Relaxed structures: Pnma NiSi(001) on P21/c HfO2(10-1)

2 cells of NiSi(001) on 1 of HfO2(10-1), with [100] along [010]; the film is strained by +1.2% and +0.7% in the plane and −1.0% along its normal. The learned potential PET-MAD placed the film on the substrate, for up to three pairs of terminations. DFT then relaxed up to 6 Å on each side of the interface, with the rest of the substrate held and the rest of the film rigid, and the same atoms of each slab alone.

The interface (20 Hf, 20 Ni, 40 O and 20 Si atoms), relaxed in r2SCAN+rVV10:
100
Lattice="5.1704 0 0 0 6.7011 0 0 0 48" pbc="T T F"
O 4.761 5.865 7.387
Hf 4.998 0.942 8.324
O 3.947 2.889 8.295
O 1.231 2.549 8.508
Hf 0.091 4.399 8.703
O 0.968 6.367 9.346
O 3.497 0.722 9.554
Hf 2.743 2.687 9.994
O 3.851 4.677 10.198
O 1.332 4.205 10.535
Hf 2.378 6.146 10.748
O 1.713 1.393 11.275
O 4.292 2.514 11.468
Hf 4.954 4.398 12.112
O 3.93 6.389 12.264
O 1.254 5.922 12.533
Hf 0.209 1.22 12.64
O 0.848 3.136 13.304
O 3.433 4.235 13.467
Hf 2.799 6.173 14.101
O 3.837 1.446 14.241
O 1.334 0.967 14.504
Hf 2.371 2.941 14.644
O 1.737 4.879 15.278
O 4.323 5.977 15.441
Hf 4.956 1.214 16.076
O 3.919 3.188 16.216
O 1.252 2.709 16.478
Hf 0.214 4.683 16.619
O 0.848 6.621 17.253
O 3.433 1.018 17.416
Hf 2.799 2.956 18.05
O 3.837 4.93 18.19
O 1.334 4.452 18.453
Hf 2.371 6.426 18.593
O 1.737 1.662 19.227
O 4.323 2.761 19.39
Hf 4.956 4.698 20.024
O 3.919 6.673 20.165
O 1.252 6.194 20.427
Hf 0.214 1.467 20.567
O 0.848 3.404 21.202
O 3.433 4.503 21.365
Hf 2.792 6.437 22.002
O 3.849 1.708 22.156
O 1.336 1.243 22.415
Hf 2.372 3.213 22.548
O 1.701 5.133 23.135
O 4.291 6.265 23.372
Hf 4.984 1.476 23.997
O 3.932 3.386 24.133
O 1.289 3.002 24.414
Hf 0.184 4.946 24.52
O 0.947 0.122 25.072
O 3.598 1.342 25.538
O 3.655 5.174 25.855
Hf 2.826 3.249 26.019
O 1.177 4.708 26.482
Hf 2.403 6.659 26.469
O 1.511 1.889 26.871
Si 0.257 4.859 27.978
Si 0.675 1.746 28.303
Ni 4.218 0.114 28.731
Ni 4.147 3.176 28.691
Ni 1.529 6.47 29.205
Ni 1.533 3.505 29.464
Si 3.22 5.014 29.812
Si 3.003 1.63 29.855
Si 4.992 3.338 30.88
Si 5.034 6.671 30.862
Ni 1.443 1.648 31.465
Ni 1.475 5.05 31.476
Ni 4.037 1.649 32.134
Ni 4.042 5.015 32.123
Si 2.421 3.344 32.678
Si 2.414 6.695 32.713
Si 0.562 1.667 33.643
Si 0.562 5.017 33.643
Ni 4.109 3.341 34.211
Ni 4.109 6.692 34.211
Ni 1.523 3.341 34.9
Ni 1.523 6.691 34.9
Si 3.147 1.666 35.468
Si 3.147 5.016 35.468
Si 4.995 3.343 36.389
Si 4.995 6.694 36.389
Ni 1.441 1.667 36.962
Ni 1.441 5.018 36.962
Ni 4.051 1.668 37.635
Ni 4.051 5.018 37.635
Si 2.447 3.343 38.15
Si 2.447 6.694 38.15
Si 0.575 1.669 39.192
Si 0.575 5.019 39.192
Ni 4.169 3.344 39.642
Ni 4.169 6.695 39.642
Ni 1.636 3.344 40.302
Ni 1.636 6.695 40.302
Si 3.12 1.667 40.667
Si 3.12 5.018 40.667

The strained slab of Pnma NiSi(001) alone (20 Ni and 20 Si atoms), relaxed in r2SCAN+rVV10:
40
Lattice="5.1704 0 0 0 6.7011 0 0 0 25.6" pbc="T T F"
Si 0.149 4.999 6.488
Si 0.839 1.649 6.88
Ni 4.269 0.187 7.133
Ni 4.269 3.11 7.133
Ni 1.576 3.61 7.653
Ni 1.576 6.389 7.653
Si 2.974 1.649 8.173
Si 3.312 4.999 8.192
Si 5.088 3.354 9.236
Si 5.088 6.644 9.236
Ni 1.446 1.649 9.783
Ni 1.518 4.999 9.819
Ni 4.053 1.649 10.434
Ni 4.061 4.999 10.461
Si 2.436 3.315 11.048
Si 2.436 6.683 11.048
Si 0.58 1.649 11.981
Si 0.58 5 11.981
Ni 4.126 3.324 12.549
Ni 4.126 6.674 12.549
Ni 1.54 3.323 13.238
Ni 1.54 6.674 13.238
Si 3.165 1.648 13.806
Si 3.165 4.999 13.806
Si 5.012 3.326 14.727
Si 5.012 6.676 14.727
Ni 1.458 1.65 15.3
Ni 1.458 5 15.3
Ni 4.068 1.65 15.972
Ni 4.068 5.001 15.972
Si 2.464 3.325 16.488
Si 2.464 6.676 16.488
Si 0.592 1.651 17.53
Si 0.592 5.002 17.53
Ni 4.186 3.327 17.979
Ni 4.186 6.677 17.979
Ni 1.653 3.327 18.64
Ni 1.653 6.677 18.64
Si 3.137 1.65 19.005
Si 3.137 5 19.005
